Relaxed surfaces of Zr2AlSi2 (P4/mbm)

Miller indices refer to the conventional cell with roughly a = 6.7 Å, c = 3.9 Å. A slab's termination, or an adsorbate's site, needn't be the most stable one. Unless it was free, the lattice is the bulk crystal's, which may come from another functional.

A (310) slab (10 Al, 20 Si and 20 Zr atoms), relaxed in RPBE with the first 16 atoms held:
50
Lattice="3.8949 0 0 0 21.2767 0 0 0 24.5543" pbc="T T F"
Zr 1.947 14.486 10.477
Zr 1.947 10.966 10.557
Si 0 4.235 10.671
Si 0 6.403 11.755
Zr 1.947 17.429 11.949
Zr 1.947 20.949 11.869
Al 0 2.128 12.277
Si 0 10.117 12.257
Al 0 12.766 12.277
Si 0 15.416 12.297
Zr 1.947 8.103 12.605
Zr 1.947 4.583 12.685
Si 0 19.129 12.799
Si 0 0.02 13.883
Zr 1.947 14.566 13.997
Zr 1.947 11.046 14.077
Si 0 19.026 7.628
Zr 1.947 12.729 7.759
Si 0 1.592 7.942
Si 0 7.019 7.943
Zr 1.947 8.939 8.006
Si 0 10.864 8.091
Al 0 14.929 8.06
Al 0 4.264 8.203
Zr 1.947 20.823 8.33
Zr 1.947 17.294 8.371
Zr 1.947 6.046 9.686
Si 0 12.758 9.667
Zr 1.947 2.571 9.814
Si 0 0.543 10.135
Si 0 16.508 10.123
Al 0 8.512 10.175
Al 0 19.143 10.168
Si 0 3.712 14.419
Al 0 6.389 14.387
Si 0 9.024 14.431
Al 0 17.02 14.38
Zr 1.947 1.685 14.741
Si 0 12.774 14.887
Zr 1.947 19.486 14.868
Zr 1.947 4.709 16.224
Zr 1.947 8.238 16.184
Al 0 21.268 16.351
Al 0 10.603 16.494
Si 0 14.668 16.463
Zr 1.947 16.593 16.548
Si 0 2.664 16.613
Si 0 18.513 16.611
Zr 1.947 12.803 16.795
Si 0 6.506 16.926

A (310) slab (10 Al, 20 Si and 20 Zr atoms), relaxed in RPBE with the first 27 atoms held:
50
Lattice="3.8949 0 0 0 21.2767 0 0 0 24.5543" pbc="T T F"
Si 0 19.026 6.378
Zr 1.947 12.729 6.509
Si 0 1.592 6.692
Si 0 7.019 6.693
Zr 1.947 8.939 6.756
Si 0 10.864 6.841
Al 0 14.929 6.81
Al 0 4.264 6.953
Zr 1.947 17.294 7.121
Zr 1.947 20.823 7.08
Zr 1.947 6.046 8.436
Si 0 12.758 8.417
Zr 1.947 2.571 8.564
Si 0 0.543 8.885
Al 0 8.512 8.925
Si 0 16.508 8.873
Al 0 19.143 8.918
Zr 1.947 14.486 9.227
Zr 1.947 10.966 9.307
Si 0 4.235 9.421
Si 0 6.403 10.505
Zr 1.947 20.949 10.619
Zr 1.947 17.429 10.699
Al 0 2.128 11.027
Si 0 10.117 11.007
Al 0 12.766 11.027
Si 0 15.416 11.047
Zr 1.947 4.579 11.448
Zr 1.947 8.106 11.435
Si 0 19.154 11.543
Si 0 0.05 12.559
Zr 1.947 11.203 12.73
Zr 1.947 14.821 12.941
Al 0 6.45 13.145
Si 0 3.749 13.173
Si 0 9.116 13.19
Al 0 17.121 13.193
Zr 1.947 1.728 13.466
Si 0 12.933 13.641
Zr 1.947 19.534 13.608
Zr 1.947 8.353 14.936
Zr 1.947 4.792 14.953
Al 0 0.063 15.053
Al 0 10.749 15.188
Si 0 14.81 15.3
Si 0 2.725 15.362
Zr 1.947 16.744 15.43
Si 0 18.67 15.418
Zr 1.947 12.924 15.556
Si 0 6.6 15.674

A (310) slab with O added as an adsorbate (20 Al, 1 O, 40 Si and 40 Zr atoms), relaxed in RPBE with the first 54 atoms held:
101
Lattice="7.7898 0 0 0 21.2767 0 0 0 24.5543" pbc="T T F"
Si 0 19.026 6.378
Si 3.895 19.026 6.378
Zr 1.947 12.729 6.509
Zr 5.842 12.729 6.509
Si 0 1.592 6.692
Si 3.895 1.592 6.692
Si 0 7.019 6.693
Si 3.895 7.019 6.693
Zr 1.947 8.939 6.756
Zr 5.842 8.939 6.756
Si 0 10.864 6.841
Si 3.895 10.864 6.841
Al 0 14.929 6.81
Al 3.895 14.929 6.81
Al 0 4.264 6.953
Al 3.895 4.264 6.953
Zr 1.947 17.294 7.121
Zr 5.842 17.294 7.121
Zr 1.947 20.823 7.08
Zr 5.842 20.823 7.08
Zr 1.947 6.046 8.436
Zr 5.842 6.046 8.436
Si 0 12.758 8.417
Si 3.895 12.758 8.417
Zr 1.947 2.571 8.564
Zr 5.842 2.571 8.564
Si 0 0.543 8.885
Si 3.895 0.543 8.885
Al 0 8.512 8.925
Al 3.895 8.512 8.925
Si 0 16.508 8.873
Si 3.895 16.508 8.873
Al 0 19.143 8.918
Al 3.895 19.143 8.918
Zr 1.947 14.486 9.227
Zr 5.842 14.486 9.227
Zr 1.947 10.966 9.307
Zr 5.842 10.966 9.307
Si 0 4.235 9.421
Si 3.895 4.235 9.421
Si 0 6.403 10.505
Si 3.895 6.403 10.505
Zr 1.947 20.949 10.619
Zr 5.842 20.949 10.619
Zr 1.947 17.429 10.699
Zr 5.842 17.429 10.699
Al 0 2.128 11.027
Al 3.895 2.128 11.027
Si 0 10.117 11.007
Si 3.895 10.117 11.007
Al 0 12.766 11.027
Al 3.895 12.766 11.027
Si 0 15.416 11.047
Si 3.895 15.416 11.047
Zr 1.959 8.124 11.397
Zr 5.83 8.124 11.397
Zr 1.946 4.582 11.463
Zr 5.844 4.582 11.463
Si 0 19.148 11.539
Si 3.895 19.153 11.535
Si 0 0.038 12.559
Si 3.895 0.039 12.557
Zr 1.931 11.193 12.787
Zr 5.859 11.193 12.787
Zr 2.027 14.816 12.933
Zr 5.763 14.815 12.933
Al 0 6.428 13.134
Al 3.894 6.424 13.131
Si 0 3.718 13.171
Si 3.895 3.717 13.167
Si 0 9.095 13.163
Si 3.895 9.113 13.198
Al 0 17.097 13.207
Al 3.895 17.143 13.171
Zr 1.945 1.702 13.466
Zr 5.844 1.701 13.467
Si 0 12.975 13.541
Zr 1.932 19.517 13.606
Zr 5.858 19.518 13.606
Si 3.895 12.897 13.771
Zr 1.919 8.296 14.919
Zr 5.871 8.296 14.919
Al 3.893 0.041 15.045
Zr 1.958 4.746 14.951
Zr 5.832 4.747 14.951
Si 0 14.966 14.967
Al 0.001 0.034 15.053
Al 3.895 10.727 15.239
Si 0 2.697 15.364
Si 3.895 2.695 15.361
Al 0 10.486 15.404
Zr 2.008 16.729 15.441
Zr 5.782 16.728 15.442
Si 0 18.617 15.427
Si 3.896 18.684 15.417
Si 3.894 14.718 15.476
Zr 1.702 12.924 15.636
Zr 6.088 12.924 15.636
Si 0 6.532 15.661
Si 3.895 6.563 15.664
O 0 11.963 16.549

A (310) slab (20 Al, 40 Si and 40 Zr atoms), relaxed in RPBE with the first 54 atoms held:
100
Lattice="7.7898 0 0 0 21.2767 0 0 0 24.5543" pbc="T T F"
Si 0 19.026 6.378
Si 3.895 19.026 6.378
Zr 1.947 12.729 6.509
Zr 5.842 12.729 6.509
Si 0 1.592 6.692
Si 3.895 1.592 6.692
Si 0 7.019 6.693
Si 3.895 7.019 6.693
Zr 1.947 8.939 6.756
Zr 5.842 8.939 6.756
Si 0 10.864 6.841
Si 3.895 10.864 6.841
Al 0 14.929 6.81
Al 3.895 14.929 6.81
Al 0 4.264 6.953
Al 3.895 4.264 6.953
Zr 1.947 17.294 7.121
Zr 5.842 17.294 7.121
Zr 1.947 20.823 7.08
Zr 5.842 20.823 7.08
Zr 1.947 6.046 8.436
Zr 5.842 6.046 8.436
Si 0 12.758 8.417
Si 3.895 12.758 8.417
Zr 1.947 2.571 8.564
Zr 5.842 2.571 8.564
Si 0 0.543 8.885
Si 3.895 0.543 8.885
Al 0 8.512 8.925
Al 3.895 8.512 8.925
Si 0 16.508 8.873
Si 3.895 16.508 8.873
Al 0 19.143 8.918
Al 3.895 19.143 8.918
Zr 1.947 14.486 9.227
Zr 5.842 14.486 9.227
Zr 1.947 10.966 9.307
Zr 5.842 10.966 9.307
Si 0 4.235 9.421
Si 3.895 4.235 9.421
Si 0 6.403 10.505
Si 3.895 6.403 10.505
Zr 1.947 20.949 10.619
Zr 5.842 20.949 10.619
Zr 1.947 17.429 10.699
Zr 5.842 17.429 10.699
Al 0 2.128 11.027
Al 3.895 2.128 11.027
Si 0 10.117 11.007
Si 3.895 10.117 11.007
Al 0 12.766 11.027
Al 3.895 12.766 11.027
Si 0 15.416 11.047
Si 3.895 15.416 11.047
Zr 1.948 8.11 11.429
Zr 5.842 8.109 11.429
Zr 1.947 4.575 11.452
Zr 5.843 4.574 11.452
Si 0 19.153 11.544
Si 3.895 19.153 11.544
Si 0 0.048 12.558
Si 3.895 0.048 12.558
Zr 1.947 11.203 12.729
Zr 5.842 11.202 12.729
Zr 1.946 14.818 12.942
Zr 5.844 14.817 12.942
Al 0 6.446 13.144
Al 3.894 6.446 13.144
Si 0 3.744 13.176
Si 3.895 3.745 13.175
Si 0 9.116 13.187
Si 3.895 9.116 13.187
Al 0 17.12 13.192
Al 3.895 17.117 13.194
Zr 1.947 1.723 13.467
Zr 5.842 1.722 13.469
Si 0 12.931 13.642
Si 3.895 12.932 13.64
Zr 1.948 19.528 13.609
Zr 5.842 19.529 13.609
Zr 1.947 8.34 14.927
Zr 5.843 8.339 14.927
Zr 1.948 4.78 14.956
Zr 5.841 4.781 14.955
Al 0.001 0.052 15.051
Al 3.893 0.052 15.052
Al 0 10.744 15.184
Al 3.895 10.743 15.184
Si 0 14.803 15.301
Si 3.894 14.805 15.292
Si 0 2.717 15.363
Si 3.895 2.716 15.362
Zr 1.947 16.737 15.431
Zr 5.843 16.735 15.431
Si 0 18.663 15.418
Si 3.896 18.662 15.418
Zr 1.948 12.918 15.557
Zr 5.841 12.918 15.557
Si 0 6.591 15.673
Si 3.895 6.591 15.673

A (100) slab (8 Al, 16 Si and 16 Zr atoms), relaxed in RPBE with the first 18 atoms held:
40
Lattice="3.8949 0 0 0 13.4566 0 0 0 28.4566" pbc="T T F"
Si 0 4.221 11.721
Si 0 10.949 11.721
Zr 1.947 2.201 12.028
Zr 1.947 8.929 12.028
Zr 1.947 5.565 13.065
Zr 1.947 12.293 13.065
Si 0 0.857 13.371
Si 0 7.585 13.371
Al 0 3.364 14.228
Al 0 10.092 14.228
Si 0 5.871 15.085
Si 0 12.6 15.085
Zr 1.947 1.164 15.392
Zr 1.947 7.892 15.392
Zr 1.947 4.528 16.429
Zr 1.947 11.256 16.429
Si 0 2.507 16.735
Si 0 9.235 16.735
Al 0 10.19 7.658
Si 0 12.778 8.285
Si 0 6.182 8.43
Zr 1.947 8.092 8.53
Zr 1.947 1.106 8.9
Zr 1.947 4.783 9.727
Zr 1.947 11.373 9.717
Si 0 2.691 9.878
Si 0 9.281 10.026
Al 0 0.034 10.876
Al 0 6.804 10.898
Al 0 6.653 17.559
Al 0 13.422 17.58
Si 0 4.175 18.431
Si 0 10.765 18.579
Zr 1.947 2.084 18.739
Zr 1.947 8.674 18.73
Zr 1.947 12.351 19.557
Zr 1.947 5.365 19.927
Si 0 7.275 20.027
Si 0 0.679 20.172
Al 0 3.266 20.798

A (100) slab (8 Al, 16 Si and 16 Zr atoms), relaxed in RPBE with the first 21 atoms held:
40
Lattice="3.8949 0 0 0 13.4566 0 0 0 28.4566" pbc="T T F"
Al 0 10.19 6.408
Si 0 12.778 7.035
Si 0 6.182 7.18
Zr 1.947 8.092 7.28
Zr 1.947 1.106 7.65
Zr 1.947 4.783 8.477
Zr 1.947 11.373 8.467
Si 0 2.691 8.628
Si 0 9.281 8.776
Al 0 0.034 9.626
Al 0 6.804 9.648
Si 0 4.221 10.471
Si 0 10.949 10.471
Zr 1.947 2.201 10.778
Zr 1.947 8.929 10.778
Zr 1.947 5.565 11.815
Zr 1.947 12.293 11.815
Si 0 0.857 12.121
Si 0 7.585 12.121
Al 0 3.364 12.978
Al 0 10.092 12.978
Si 0 5.937 13.85
Si 0 12.609 13.886
Zr 1.947 1.22 14.1
Zr 1.947 8.028 14.146
Zr 1.947 4.629 15.245
Zr 1.947 11.406 15.421
Si 0 2.578 15.471
Si 0 9.365 15.532
Al 0 6.724 16.329
Al 0 0.047 16.393
Si 0 4.225 17.213
Zr 1.947 2.123 17.492
Zr 1.947 8.695 17.508
Si 0 10.773 17.503
Zr 1.947 12.399 18.437
Zr 1.947 5.408 18.712
Si 0 7.305 18.809
Si 0 0.764 18.964
Al 0 3.317 19.578

A (100) slab with O added as an adsorbate (16 Al, 1 O, 32 Si and 32 Zr atoms), relaxed in RPBE with the first 42 atoms held:
81
Lattice="7.7898 0 0 0 13.4566 0 0 0 28.4566" pbc="T T F"
Al 0 10.19 6.408
Al 3.895 10.19 6.408
Si 0 12.778 7.035
Si 3.895 12.778 7.035
Si 0 6.182 7.18
Si 3.895 6.182 7.18
Zr 1.947 8.092 7.28
Zr 5.842 8.092 7.28
Zr 1.947 1.106 7.65
Zr 5.842 1.106 7.65
Zr 1.947 4.783 8.477
Zr 5.842 4.783 8.477
Zr 1.947 11.373 8.467
Zr 5.842 11.373 8.467
Si 0 2.691 8.628
Si 3.895 2.691 8.628
Si 0 9.281 8.776
Si 3.895 9.281 8.776
Al 0 0.034 9.626
Al 3.895 0.034 9.626
Al 0 6.804 9.648
Al 3.895 6.804 9.648
Si 0 4.221 10.471
Si 3.895 4.221 10.471
Si 0 10.949 10.471
Si 3.895 10.949 10.471
Zr 1.947 2.201 10.778
Zr 5.842 2.201 10.778
Zr 1.947 8.929 10.778
Zr 5.842 8.929 10.778
Zr 1.947 5.565 11.815
Zr 5.842 5.565 11.815
Zr 1.947 12.293 11.815
Zr 5.842 12.293 11.815
Si 0 0.857 12.121
Si 3.895 0.857 12.121
Si 0 7.585 12.121
Si 3.895 7.585 12.121
Al 0 3.364 12.978
Al 3.895 3.364 12.978
Al 0 10.092 12.978
Al 3.895 10.092 12.978
Si -0.001 5.941 13.87
Si 3.895 5.941 13.869
Si 3.912 12.611 13.869
Si 7.773 12.611 13.869
Zr 1.948 1.223 14.075
Zr 5.842 1.208 14.102
Zr 5.842 8.016 14.145
Zr 1.947 8.007 14.173
Zr 1.947 4.594 15.213
Zr 5.842 4.608 15.224
Zr 1.948 11.405 15.334
Zr 5.842 11.363 15.403
Si 0.004 2.543 15.466
Si 3.891 2.543 15.465
Si 3.905 9.346 15.543
Si 7.78 9.347 15.543
Al 3.903 0.016 16.4
Al 7.783 0.016 16.4
Al 3.919 6.732 16.378
Al 7.764 6.733 16.381
Si 0.005 4.198 17.178
Si 3.891 4.197 17.178
Si 0.077 10.929 17.343
Si 3.818 10.929 17.343
Zr 1.948 2.074 17.49
Zr 5.842 2.086 17.476
Zr 1.948 8.771 17.545
Zr 5.844 9.034 18.116
Zr 1.948 12.418 18.513
Zr 5.843 5.442 18.625
Zr 1.948 5.399 18.672
Zr 5.842 12.175 18.71
Si 0.033 7.317 18.859
Si 3.864 7.317 18.857
Si 3.923 0.738 18.965
Si 7.762 0.737 18.965
Al 3.917 3.315 19.552
Al 7.769 3.315 19.551
O 5.843 10.378 19.585

A (100) slab with O added as an adsorbate (16 Al, 1 O, 32 Si and 32 Zr atoms), relaxed in RPBE with the first 42 atoms held:
81
Lattice="7.7898 0 0 0 13.4566 0 0 0 28.4566" pbc="T T F"
Al 0 10.19 6.408
Al 3.895 10.19 6.408
Si 0 12.778 7.035
Si 3.895 12.778 7.035
Si 0 6.182 7.18
Si 3.895 6.182 7.18
Zr 1.947 8.092 7.28
Zr 5.842 8.092 7.28
Zr 1.947 1.106 7.65
Zr 5.842 1.106 7.65
Zr 1.947 4.783 8.477
Zr 5.842 4.783 8.477
Zr 1.947 11.373 8.467
Zr 5.842 11.373 8.467
Si 0 2.691 8.628
Si 3.895 2.691 8.628
Si 0 9.281 8.776
Si 3.895 9.281 8.776
Al 0 0.034 9.626
Al 3.895 0.034 9.626
Al 0 6.804 9.648
Al 3.895 6.804 9.648
Si 0 4.221 10.471
Si 3.895 4.221 10.471
Si 0 10.949 10.471
Si 3.895 10.949 10.471
Zr 1.947 2.201 10.778
Zr 5.842 2.201 10.778
Zr 1.947 8.929 10.778
Zr 5.842 8.929 10.778
Zr 1.947 5.565 11.815
Zr 5.842 5.565 11.815
Zr 1.947 12.293 11.815
Zr 5.842 12.293 11.815
Si 0 0.857 12.121
Si 3.895 0.857 12.121
Si 0 7.585 12.121
Si 3.895 7.585 12.121
Al 0 3.364 12.978
Al 3.895 3.364 12.978
Al 0 10.092 12.978
Al 3.895 10.092 12.978
Si 0.01 5.939 13.854
Si 3.885 5.939 13.854
Si 3.897 12.62 13.887
Si 7.788 12.62 13.887
Zr 1.947 1.241 14.093
Zr 5.842 1.233 14.099
Zr 1.947 8.038 14.132
Zr 5.842 8.017 14.156
Zr 5.842 4.606 15.224
Zr 1.947 4.634 15.294
Zr 1.948 11.409 15.406
Zr 5.842 11.4 15.407
Si 3.896 2.563 15.494
Si 7.789 2.563 15.494
Si 0.002 9.368 15.53
Si 3.893 9.368 15.531
Al 3.922 6.754 16.321
Al 7.763 6.754 16.321
Al 3.902 0.049 16.393
Al 7.782 0.049 16.393
Si 3.963 4.26 17.188
Si 7.722 4.26 17.188
Zr 5.842 2.111 17.517
Zr 1.947 8.727 17.503
Zr 5.843 8.724 17.53
Si 0.006 10.79 17.487
Si 3.888 10.79 17.487
Zr 1.947 2.13 17.556
Zr 1.947 12.421 18.437
Zr 5.842 12.384 18.431
Zr 1.948 5.492 18.567
Zr 5.842 5.369 18.78
Si 3.902 7.326 18.813
Si 7.783 7.326 18.813
Si 3.914 0.732 18.978
Si 7.771 0.733 18.978
O 1.949 3.433 19.549
Al 0.03 3.321 19.647
Al 3.867 3.321 19.645

A (100) slab (16 Al, 32 Si and 32 Zr atoms), relaxed in RPBE with the first 42 atoms held:
80
Lattice="7.7898 0 0 0 13.4566 0 0 0 28.4566" pbc="T T F"
Al 0 10.19 6.408
Al 3.895 10.19 6.408
Si 0 12.778 7.035
Si 3.895 12.778 7.035
Si 0 6.182 7.18
Si 3.895 6.182 7.18
Zr 1.947 8.092 7.28
Zr 5.842 8.092 7.28
Zr 1.947 1.106 7.65
Zr 5.842 1.106 7.65
Zr 1.947 4.783 8.477
Zr 5.842 4.783 8.477
Zr 1.947 11.373 8.467
Zr 5.842 11.373 8.467
Si 0 2.691 8.628
Si 3.895 2.691 8.628
Si 0 9.281 8.776
Si 3.895 9.281 8.776
Al 0 0.034 9.626
Al 3.895 0.034 9.626
Al 0 6.804 9.648
Al 3.895 6.804 9.648
Si 0 4.221 10.471
Si 3.895 4.221 10.471
Si 0 10.949 10.471
Si 3.895 10.949 10.471
Zr 1.947 2.201 10.778
Zr 5.842 2.201 10.778
Zr 1.947 8.929 10.778
Zr 5.842 8.929 10.778
Zr 1.947 5.565 11.815
Zr 5.842 5.565 11.815
Zr 1.947 12.293 11.815
Zr 5.842 12.293 11.815
Si 0 0.857 12.121
Si 3.895 0.857 12.121
Si 0 7.585 12.121
Si 3.895 7.585 12.121
Al 0 3.364 12.978
Al 3.895 3.364 12.978
Al 0 10.092 12.978
Al 3.895 10.092 12.978
Si 0 5.937 13.851
Si 3.895 5.937 13.851
Si 0 12.614 13.889
Si 3.895 12.614 13.889
Zr 1.947 1.226 14.097
Zr 5.842 1.227 14.098
Zr 1.947 8.028 14.145
Zr 5.842 8.027 14.147
Zr 1.947 4.629 15.248
Zr 5.842 4.63 15.249
Zr 1.947 11.408 15.424
Zr 5.842 11.408 15.422
Si 0 2.579 15.477
Si 3.894 2.579 15.477
Si 0 9.366 15.535
Si 3.895 9.366 15.535
Al 0.001 6.725 16.333
Al 3.894 6.725 16.333
Al 0 0.049 16.399
Al 3.895 0.049 16.4
Si -0.001 4.227 17.218
Si 3.896 4.227 17.218
Zr 1.947 2.119 17.5
Zr 5.842 2.118 17.497
Zr 1.947 8.694 17.512
Zr 5.842 8.694 17.512
Si 0 10.774 17.505
Si 3.895 10.774 17.505
Zr 1.947 12.398 18.446
Zr 5.842 12.397 18.444
Zr 1.947 5.409 18.715
Zr 5.842 5.413 18.713
Si 0.001 7.309 18.815
Si 3.894 7.309 18.815
Si 0 0.763 18.97
Si 3.895 0.763 18.97
Al 3.899 3.32 19.584
Al 7.786 3.32 19.584
